Relaxed structures from a DFT study of these cases:
- the Al-Al pair (Al on Mo's site) in Mo (Im-3m); 108-site supercell
- Al on Mo's site in Mo (Im-3m); 108-site supercell

They can include metastable forms, forms that only their symmetry keeps from distorting, and reference structures, such as a clean host or a free molecule. Many lattices were held, and may come from another functional. Learned potentials proposed many of the starting structures, and made any amorphous part.

A supercell with Al in place of Mo (1 Al and 107 Mo atoms), relaxed in r2SCAN:
108
Lattice="0 -9.4647 -9.4647 9.4647 -9.4647 0 -9.4647 -9.4647 0" pbc="T T T"
Mo -6.31 -18.929 -9.461
Mo 3.155 -18.929 -9.461
Al -1.577 -23.662 -7.887
Mo 1.539 -23.662 -7.887
Mo -4.736 -20.503 -7.887
Mo -1.577 -20.546 -7.887
Mo 1.581 -20.503 -7.887
Mo 4.733 -20.507 -7.887
Mo -7.884 -17.355 -7.887
Mo -4.732 -17.352 -7.887
Mo -1.577 -17.362 -7.887
Mo 1.577 -17.352 -7.887
Mo 4.729 -17.355 -7.887
Mo 7.887 -17.313 -7.887
Mo -4.742 -14.197 -7.887
Mo -1.577 -14.197 -7.887
Mo 1.587 -14.197 -7.887
Mo 4.771 -14.197 -7.887
Mo -1.577 -11.032 -7.887
Mo 1.577 -11.042 -7.887
Mo 0.017 -22.067 -6.293
Mo -6.31 -18.929 -6.313
Mo -3.154 -18.928 -6.311
Mo -0.001 -18.928 -6.311
Mo 3.155 -18.929 -6.313
Mo -6.308 -15.774 -6.311
Mo -3.154 -15.774 -6.31
Mo -0.001 -15.774 -6.31
Mo 3.153 -15.774 -6.311
Mo 6.293 -15.792 -6.293
Mo -6.308 -12.62 -6.311
Mo -3.154 -12.62 -6.31
Mo -0.001 -12.62 -6.31
Mo 3.153 -12.62 -6.311
Mo 6.293 -12.602 -6.293
Mo -3.154 -9.466 -6.311
Mo -0.001 -9.466 -6.311
Mo 0.017 -6.327 -6.293
Mo 7.887 -14.197 -4.771
Mo -1.577 -20.503 -4.729
Mo 1.574 -20.51 -4.736
Mo -4.736 -17.355 -4.729
Mo -1.577 -17.352 -4.733
Mo 1.581 -17.355 -4.729
Mo 4.736 -17.348 -4.736
Mo -7.884 -14.197 -4.729
Mo -4.732 -14.197 -4.733
Mo -1.577 -14.197 -4.723
Mo 1.577 -14.197 -4.733
Mo 4.729 -14.197 -4.729
Mo -4.736 -11.039 -4.729
Mo -1.577 -11.042 -4.733
Mo 1.581 -11.039 -4.729
Mo 4.736 -11.046 -4.736
Mo -1.577 -7.891 -4.729
Mo 1.574 -7.884 -4.736
Mo -3.152 -18.929 -3.155
Mo -0.003 -18.929 -3.155
Mo -6.31 -15.771 -3.155
Mo -3.154 -15.774 -3.156
Mo -0.001 -15.774 -3.156
Mo 3.155 -15.771 -3.155
Mo -6.31 -12.623 -3.155
Mo -3.154 -12.62 -3.156
Mo -0.001 -12.62 -3.156
Mo 3.155 -12.623 -3.155
Mo 6.311 -12.62 -3.153
Mo -6.31 -9.465 -3.155
Mo -3.152 -9.465 -3.155
Mo -0.003 -9.465 -3.155
Mo 3.155 -9.465 -3.155
Mo -3.154 -6.309 -3.153
Mo -0.001 -6.309 -3.153
Mo -0.001 -3.156 -3.153
Mo -1.577 -17.355 -1.581
Mo 1.574 -17.348 -1.574
Mo -4.736 -14.197 -1.581
Mo 1.581 -14.197 -1.581
Mo 4.733 -14.197 -1.577
Mo -7.884 -11.039 -1.581
Mo -4.729 -11.046 -1.574
Mo -1.577 -11.039 -1.581
Mo 1.574 -11.046 -1.574
Mo 4.729 -11.039 -1.581
Mo 7.887 -11.042 -1.577
Mo -4.736 -7.891 -1.581
Mo -1.577 -7.887 -1.577
Mo 1.581 -7.891 -1.581
Mo 4.736 -7.884 -1.574
Mo -1.577 -4.732 -1.587
Mo 1.577 -4.732 -1.577
Mo -1.577 -14.197 -1.539
Mo 0.017 -15.792 -0.017
Mo -3.172 -12.602 -0.017
Mo 0.017 -12.602 -0.017
Mo 3.156 -12.62 0.001
Mo -3.154 -9.463 0.001
Mo -0.001 -9.463 0.001
Mo 6.311 -9.466 0.001
Mo -6.308 -6.309 0.001
Mo -3.154 -6.309 0.001
Mo -0.001 -6.309 0.001
Mo 3.153 -6.309 0.001
Mo 6.293 -6.327 -0.017
Mo -3.154 -3.155 0.001
Mo -0.001 -3.155 0.001
Mo 3.153 -3.156 0.001
Mo -0.001 -0.001 0.001

A supercell with Al in place of Mo and Al in place of Mo (2 Al and 106 Mo atoms), relaxed in r2SCAN:
108
Lattice="0 -9.4647 -9.4647 9.4647 -9.4647 0 -9.4647 -9.4647 0" pbc="T T T"
Mo -6.268 -22.086 -9.463
Mo -3.154 -18.971 -9.463
Mo -6.315 -18.924 -9.461
Mo 3.157 -18.931 -9.459
Mo -6.305 -15.774 -9.463
Mo -3.153 -15.787 -9.463
Mo 0.001 -15.775 -9.462
Mo -3.154 -12.621 -9.463
Mo 0.012 -12.622 -9.463
Mo 0 -9.469 -9.463
Al -1.571 -23.668 -7.881
Mo 1.536 -23.66 -7.889
Mo -4.752 -20.487 -7.877
Mo -1.559 -20.524 -7.868
Mo 1.583 -20.503 -7.888
Mo 4.731 -20.506 -7.89
Mo -7.882 -17.357 -7.891
Mo -1.578 -17.357 -7.888
Mo 1.576 -17.35 -7.893
Mo 4.729 -17.357 -7.888
Mo -4.732 -17.348 -7.889
Mo 7.886 -17.31 -7.889
Mo -4.745 -14.195 -7.889
Mo -1.579 -14.196 -7.888
Mo 1.583 -14.196 -7.888
Mo 4.75 -14.216 -7.868
Mo -1.579 -11.03 -7.889
Mo 1.573 -11.042 -7.889
Mo -3.174 -22.065 -6.327
Mo 0.019 -22.074 -6.29
Mo -6.307 -18.932 -6.313
Mo -3.155 -18.924 -6.306
Mo -0.004 -18.928 -6.314
Mo 3.154 -18.928 -6.307
Mo -6.305 -15.779 -6.305
Mo -3.153 -15.775 -6.309
Mo 0.003 -15.778 -6.307
Mo 3.154 -15.771 -6.314
Mo 6.3 -15.794 -6.29
Mo -6.305 -12.621 -6.31
Mo -3.153 -12.622 -6.298
Mo 0.001 -12.622 -6.309
Mo 3.15 -12.62 -6.306
Mo -3.153 -9.469 -6.31
Mo 0.004 -9.47 -6.305
Mo 0.017 -6.327 -6.293
Mo 7.886 -14.196 -4.774
Mo -1.578 -20.503 -4.727
Mo 1.575 -20.51 -4.735
Mo -4.735 -17.353 -4.731
Mo -1.583 -17.35 -4.734
Mo 1.579 -17.353 -4.731
Mo 4.735 -17.349 -4.735
Mo -7.882 -14.193 -4.727
Mo -4.732 -14.195 -4.737
Mo -1.578 -14.196 -4.727
Mo 1.576 -14.191 -4.734
Mo 4.729 -14.197 -4.727
Mo -4.737 -11.038 -4.737
Mo -1.579 -11.042 -4.737
Mo 1.578 -11.039 -4.731
Mo 4.736 -11.046 -4.731
Mo -1.581 -7.892 -4.727
Mo 1.57 -7.88 -4.74
Mo 0.003 -18.928 -3.156
Mo -6.307 -15.771 -3.152
Mo -3.155 -15.778 -3.16
Mo -0.004 -15.771 -3.156
Mo 3.154 -15.777 -3.156
Mo -6.315 -12.624 -3.16
Mo 0.004 -12.62 -3.16
Mo 3.157 -12.625 -3.153
Mo 6.31 -12.62 -3.16
Mo -3.151 -9.46 -3.16
Mo -0.003 -9.467 -3.152
Mo 3.154 -9.463 -3.156
Mo 6.315 -9.467 -3.153
Mo -3.153 -6.31 -3.151
Mo 0.004 -6.314 -3.15
Mo 0 -3.157 -3.151
Mo -3.154 -12.621 -3.113
Mo -6.302 -9.472 -3.147
Mo -1.578 -17.357 -1.581
Mo 1.575 -17.349 -1.574
Mo -4.752 -14.207 -1.597
Mo -1.559 -14.216 -1.56
Mo 1.583 -14.197 -1.581
Mo 4.731 -14.195 -1.578
Mo -7.892 -11.038 -1.582
Mo -4.75 -11.025 -1.595
Mo -1.567 -11.023 -1.597
Mo 1.579 -11.046 -1.574
Mo 4.729 -11.039 -1.581
Mo 7.885 -11.041 -1.578
Mo -4.737 -7.882 -1.582
Mo -1.579 -7.883 -1.577
Mo 1.578 -7.888 -1.58
Mo 4.736 -7.888 -1.574
Mo -1.579 -4.73 -1.59
Mo 1.573 -4.731 -1.577
Mo -3.174 -15.757 -0.019
Mo 0.019 -15.794 -0.01
Al -3.162 -12.613 -0.007
Mo -0.017 -12.601 -0.019
Mo 3.15 -12.62 0.001
Mo 0.004 -9.46 0
Mo 6.31 -9.46 0.001
Mo 3.15 -6.313 0

A supercell with Al in place of Mo and Al in place of Mo (2 Al and 106 Mo atoms), relaxed in r2SCAN:
108
Lattice="0 -9.4647 -9.4647 9.4647 -9.4647 0 -9.4647 -9.4647 0" pbc="T T T"
Al -1.577 -23.662 -7.89
Mo 1.534 -23.662 -7.883
Mo -1.577 -20.55 -7.883
Mo -4.733 -20.507 -7.892
Mo 1.578 -20.507 -7.892
Mo 4.73 -20.505 -7.885
Mo -7.887 -17.352 -7.892
Mo -4.735 -17.354 -7.885
Mo -1.577 -17.365 -7.888
Mo 1.58 -17.354 -7.885
Mo 4.732 -17.352 -7.892
Mo 7.887 -17.309 -7.883
Mo -4.745 -14.197 -7.888
Mo -1.577 -14.197 -7.879
Mo 1.591 -14.197 -7.888
Mo 4.776 -14.197 -7.883
Mo -1.577 -11.029 -7.888
Mo 1.58 -11.04 -7.885
Mo 0.017 -22.067 -6.291
Mo -6.31 -18.929 -6.312
Mo -3.152 -18.926 -6.311
Mo -0.003 -18.926 -6.311
Mo 3.155 -18.929 -6.312
Mo -6.306 -15.771 -6.311
Mo -3.154 -15.773 -6.315
Mo -0.001 -15.773 -6.315
Mo 3.152 -15.771 -6.311
Mo 6.293 -15.791 -6.291
Mo -6.306 -12.623 -6.311
Mo -3.154 -12.621 -6.315
Mo -0.001 -12.621 -6.315
Mo 3.152 -12.623 -6.311
Mo 6.293 -12.603 -6.291
Mo -3.152 -9.468 -6.311
Mo -0.003 -9.468 -6.311
Mo 0.017 -6.327 -6.291
Mo 7.887 -14.197 -4.769
Mo -1.577 -20.503 -4.727
Mo 1.579 -20.505 -4.734
Mo -4.734 -17.353 -4.731
Mo -1.577 -17.355 -4.738
Mo 1.579 -17.353 -4.731
Mo 4.731 -17.353 -4.734
Mo -7.884 -14.197 -4.727
Mo -4.736 -14.197 -4.738
Mo -1.577 -14.197 -4.695
Mo 1.581 -14.197 -4.738
Mo 4.729 -14.197 -4.727
Mo -4.734 -11.041 -4.731
Mo -1.577 -11.039 -4.738
Mo 1.579 -11.041 -4.731
Mo 4.731 -11.041 -4.734
Mo -1.577 -7.891 -4.727
Mo 1.579 -7.889 -4.734
Mo -0.003 -18.933 -3.154
Mo -3.172 -15.791 -3.174
Mo 0.017 -15.791 -3.174
Mo 3.158 -15.771 -3.154
Mo -6.313 -12.623 -3.154
Mo -3.172 -12.603 -3.174
Mo 0.017 -12.603 -3.174
Mo 3.158 -12.623 -3.154
Mo 6.311 -12.621 -3.15
Mo -6.31 -9.465 -3.152
Mo -3.152 -9.461 -3.154
Mo -0.003 -9.461 -3.154
Mo 3.155 -9.465 -3.152
Mo 6.313 -9.468 -3.154
Mo -3.154 -6.309 -3.15
Mo -0.001 -6.309 -3.15
Mo 3.152 -6.306 -3.154
Mo -0.001 -3.156 -3.15
Mo 1.578 -17.352 -1.573
Mo -1.577 -17.309 -1.582
Mo -4.689 -14.197 -1.582
Al -1.577 -14.197 -1.575
Mo 1.534 -14.197 -1.582
Mo 4.719 -14.197 -1.576
Mo -1.577 -11.085 -1.582
Mo -7.885 -11.04 -1.579
Mo -4.733 -11.042 -1.573
Mo 1.578 -11.042 -1.573
Mo 4.73 -11.04 -1.579
Mo 7.887 -11.029 -1.576
Mo -4.735 -7.89 -1.579
Mo -1.577 -7.9 -1.576
Mo 1.58 -7.89 -1.579
Mo 4.732 -7.887 -1.573
Mo -1.577 -4.732 -1.586
Mo 1.591 -4.732 -1.576
Mo 0.034 -15.809 0
Mo -3.189 -12.586 0
Mo 0.034 -12.586 0
Mo 3.158 -12.621 0
Mo -6.31 -9.465 0
Mo -3.153 -9.461 0
Mo -0.002 -9.461 0
Mo 3.155 -9.465 0
Mo 6.312 -9.468 0
Mo -6.306 -6.308 0
Mo -3.155 -6.31 0
Mo 0 -6.31 0
Mo 3.151 -6.308 0
Mo 6.276 -6.344 0
Mo -3.155 -3.155 0
Mo 0 -3.155 0
Mo 3.151 -3.157 0
Mo -0.002 -0.003 0

A supercell with Al in place of Mo and Al in place of Mo (2 Al and 106 Mo atoms), relaxed in r2SCAN:
108
Lattice="0 -9.4647 -9.4647 9.4647 -9.4647 0 -9.4647 -9.4647 0" pbc="T T T"
Mo 3.157 -22.084 -9.464
Mo 3.155 -18.93 -9.461
Mo 6.31 -18.932 -9.464
Mo -6.308 -15.772 -9.463
Mo -3.155 -15.772 -9.464
Mo 0 -15.774 -9.461
Mo -3.155 -12.62 -9.463
Mo -0.002 -12.62 -9.464
Mo -0.002 -9.467 -9.463
Al -1.578 -23.661 -7.887
Mo 1.536 -23.661 -7.887
Mo -1.621 -20.551 -7.887
Al -4.732 -20.507 -7.887
Mo 1.57 -20.503 -7.887
Mo 4.732 -20.507 -7.887
Mo -7.887 -17.352 -7.887
Mo -4.732 -17.393 -7.887
Mo -1.574 -17.36 -7.887
Mo 1.577 -17.352 -7.887
Mo 4.729 -17.344 -7.887
Mo 7.886 -17.311 -7.887
Mo -4.742 -14.207 -7.887
Mo -1.578 -14.197 -7.887
Mo 1.585 -14.201 -7.887
Mo 4.776 -14.153 -7.887
Mo -1.568 -11.032 -7.887
Mo 1.619 -11.043 -7.887
Mo 0.018 -22.067 -6.294
Mo -3.138 -18.911 -6.294
Mo 0 -18.93 -6.31
Mo 3.155 -18.93 -6.313
Mo -6.308 -15.772 -6.312
Mo -3.155 -15.772 -6.311
Mo 0 -15.774 -6.313
Mo 3.155 -15.774 -6.31
Mo 6.292 -15.793 -6.294
Mo -6.308 -12.62 -6.311
Mo -3.155 -12.62 -6.312
Mo -0.002 -12.62 -6.311
Mo 3.137 -12.637 -6.294
Mo 6.31 -12.62 -6.268
Mo -3.155 -9.467 -6.311
Mo -0.002 -9.467 -6.312
Mo 3.136 -9.446 -6.295
Mo 0.018 -6.328 -6.295
Mo 7.885 -14.195 -4.77
Mo 4.734 -11.044 -4.77
Mo -1.575 -20.504 -4.724
Mo 1.574 -20.51 -4.735
Mo -4.736 -17.351 -4.725
Mo -1.58 -17.355 -4.735
Mo 1.577 -17.352 -4.726
Mo 4.735 -17.349 -4.735
Mo -7.886 -14.2 -4.725
Mo -4.732 -14.197 -4.734
Mo -1.573 -14.202 -4.722
Mo 1.58 -14.194 -4.735
Mo 4.73 -14.2 -4.724
Mo -4.737 -11.038 -4.722
Mo -1.577 -11.042 -4.734
Mo 1.576 -11.039 -4.725
Mo -1.574 -7.888 -4.725
Mo 1.577 -7.887 -4.739
Mo -0.002 -18.932 -3.155
Mo -6.307 -15.772 -3.155
Mo -3.157 -15.774 -3.157
Mo -0.001 -15.773 -3.157
Mo 3.157 -15.772 -3.155
Mo -6.31 -12.622 -3.157
Mo -3.155 -12.62 -3.159
Mo 0 -12.617 -3.157
Mo 3.155 -12.622 -3.153
Mo 6.31 -12.62 -3.151
Mo -6.308 -9.466 -3.157
Mo -3.152 -9.465 -3.157
Mo -0.002 -9.467 -3.155
Mo 3.156 -9.466 -3.153
Mo 6.312 -9.465 -3.153
Mo -3.157 -6.31 -3.153
Mo -0.001 -6.308 -3.153
Mo 0 -3.152 -3.153
Mo -1.574 -17.353 -1.584
Mo 1.577 -17.352 -1.571
Mo -4.735 -14.2 -1.585
Mo 1.578 -14.2 -1.584
Mo 4.732 -14.197 -1.575
Mo -7.888 -11.039 -1.584
Mo -1.575 -11.04 -1.585
Mo 1.574 -11.045 -1.574
Mo 4.728 -11.038 -1.588
Mo 7.887 -11.042 -1.575
Mo -4.736 -7.886 -1.584
Mo -1.58 -7.89 -1.574
Mo 1.577 -7.887 -1.583
Mo 4.735 -7.884 -1.574
Mo -1.573 -4.737 -1.588
Mo 1.58 -4.729 -1.574
Mo -1.58 -14.195 -1.539
Mo -4.73 -11.044 -1.539
Mo 0.018 -15.793 -0.015
Mo -3.155 -12.62 -0.041
Mo 0.018 -12.602 -0.016
Mo 0 -9.465 0.001
Mo -6.328 -9.446 -0.015
Mo -3.138 -9.446 -0.016
Mo 3.155 -6.309 0.001
Mo 6.292 -6.328 -0.016
Mo 3.137 -3.172 -0.016

A supercell with Al in place of Mo and Al in place of Mo (2 Al and 106 Mo atoms), relaxed in r2SCAN:
108
Lattice="0 -9.4647 -9.4647 9.4647 -9.4647 0 -9.4647 -9.4647 0" pbc="T T T"
Mo -3.158 -18.924 -9.462
Mo 3.158 -18.926 -9.458
Mo -6.305 -15.778 -9.462
Mo -0.001 -15.778 -9.461
Mo -3.159 -12.62 -9.461
Mo 3.157 -12.622 -9.461
Mo -0.002 -9.463 -9.461
Al -1.577 -23.662 -7.884
Mo 1.536 -23.662 -7.889
Mo -4.736 -20.506 -7.887
Mo -1.578 -20.548 -7.889
Mo 1.579 -20.505 -7.89
Mo 4.732 -20.51 -7.887
Mo -7.887 -17.355 -7.887
Mo -4.732 -17.351 -7.888
Mo -1.574 -17.363 -7.887
Mo 1.575 -17.352 -7.887
Mo 4.73 -17.354 -7.887
Mo 7.891 -17.312 -7.886
Mo -4.743 -14.194 -7.887
Mo -1.578 -14.197 -7.885
Mo 1.586 -14.197 -7.883
Mo 4.772 -14.193 -7.886
Mo -1.577 -11.033 -7.883
Mo 1.577 -11.043 -7.885
Mo 0.01 -22.075 -6.258
Mo 3.158 -22.085 -6.316
Mo -6.307 -18.926 -6.316
Mo -3.151 -18.931 -6.307
Mo 0 -18.927 -6.316
Mo 3.151 -18.934 -6.309
Mo 6.306 -18.93 -6.313
Mo -6.311 -15.771 -6.307
Mo -3.159 -15.778 -6.314
Mo -0.001 -15.775 -6.311
Mo 3.155 -15.778 -6.313
Mo 6.293 -15.791 -6.292
Mo -3.156 -12.621 -6.311
Mo -0.001 -12.621 -6.321
Mo 3.152 -12.62 -6.31
Mo 6.29 -12.604 -6.297
Mo -0.001 -9.468 -6.31
Mo 0.016 -6.33 -6.297
Mo 1.594 -20.49 -4.75
Mo 7.878 -14.207 -4.784
Mo -1.593 -20.487 -4.745
Mo -4.735 -17.355 -4.726
Mo 1.581 -17.352 -4.729
Mo -1.577 -17.349 -4.732
Mo 4.736 -17.348 -4.733
Mo -7.867 -14.213 -4.745
Mo -4.729 -14.196 -4.732
Mo -1.576 -14.196 -4.721
Mo 1.578 -14.196 -4.731
Mo 4.73 -14.197 -4.727
Mo -4.732 -11.038 -4.729
Mo -1.576 -11.041 -4.731
Mo 1.581 -11.038 -4.728
Mo 4.734 -11.046 -4.735
Mo -1.577 -7.89 -4.727
Mo 1.574 -7.886 -4.735
Al 0 -22.084 -3.158
Mo -0.004 -18.969 -3.156
Mo -3.156 -18.926 -3.155
Mo -6.306 -15.775 -3.155
Mo -3.154 -15.774 -3.157
Mo 0 -15.783 -3.159
Mo 3.155 -15.772 -3.155
Mo -6.35 -12.624 -3.156
Mo -3.164 -12.62 -3.159
Mo 0 -12.619 -3.157
Mo 3.166 -12.623 -3.155
Mo 6.351 -12.619 -3.153
Mo -6.307 -9.462 -3.155
Mo -3.152 -9.464 -3.155
Mo -0.003 -9.454 -3.155
Mo 3.154 -9.465 -3.154
Mo -3.156 -6.311 -3.152
Mo 0 -6.268 -3.153
Mo -1.575 -17.354 -1.581
Mo 1.574 -17.347 -1.576
Mo -4.734 -14.195 -1.581
Mo 1.581 -14.196 -1.581
Mo 4.731 -14.196 -1.577
Mo -7.866 -11.02 -1.561
Mo -4.727 -11.045 -1.576
Mo -1.577 -11.038 -1.581
Mo 1.574 -11.045 -1.575
Mo 4.727 -11.039 -1.581
Mo 7.872 -11.024 -1.557
Mo -4.736 -7.891 -1.584
Mo -1.576 -7.889 -1.577
Mo 1.581 -7.892 -1.581
Mo 4.738 -7.882 -1.576
Mo -1.595 -4.75 -1.567
Mo 1.595 -4.747 -1.557
Mo -1.577 -14.197 -1.537
Mo 0.015 -15.792 -0.02
Mo -3.173 -12.605 -0.02
Mo 0.017 -12.602 -0.01
Mo 3.156 -12.621 -0.001
Mo -6.315 -9.47 -0.002
Mo -0.001 -9.463 -0.001
Mo 6.313 -9.47 -0.001
Mo -3.152 -6.306 -0.003
Mo 3.15 -6.307 -0.001
Mo 6.288 -6.331 -0.017
Mo 0 -3.155 -0.04
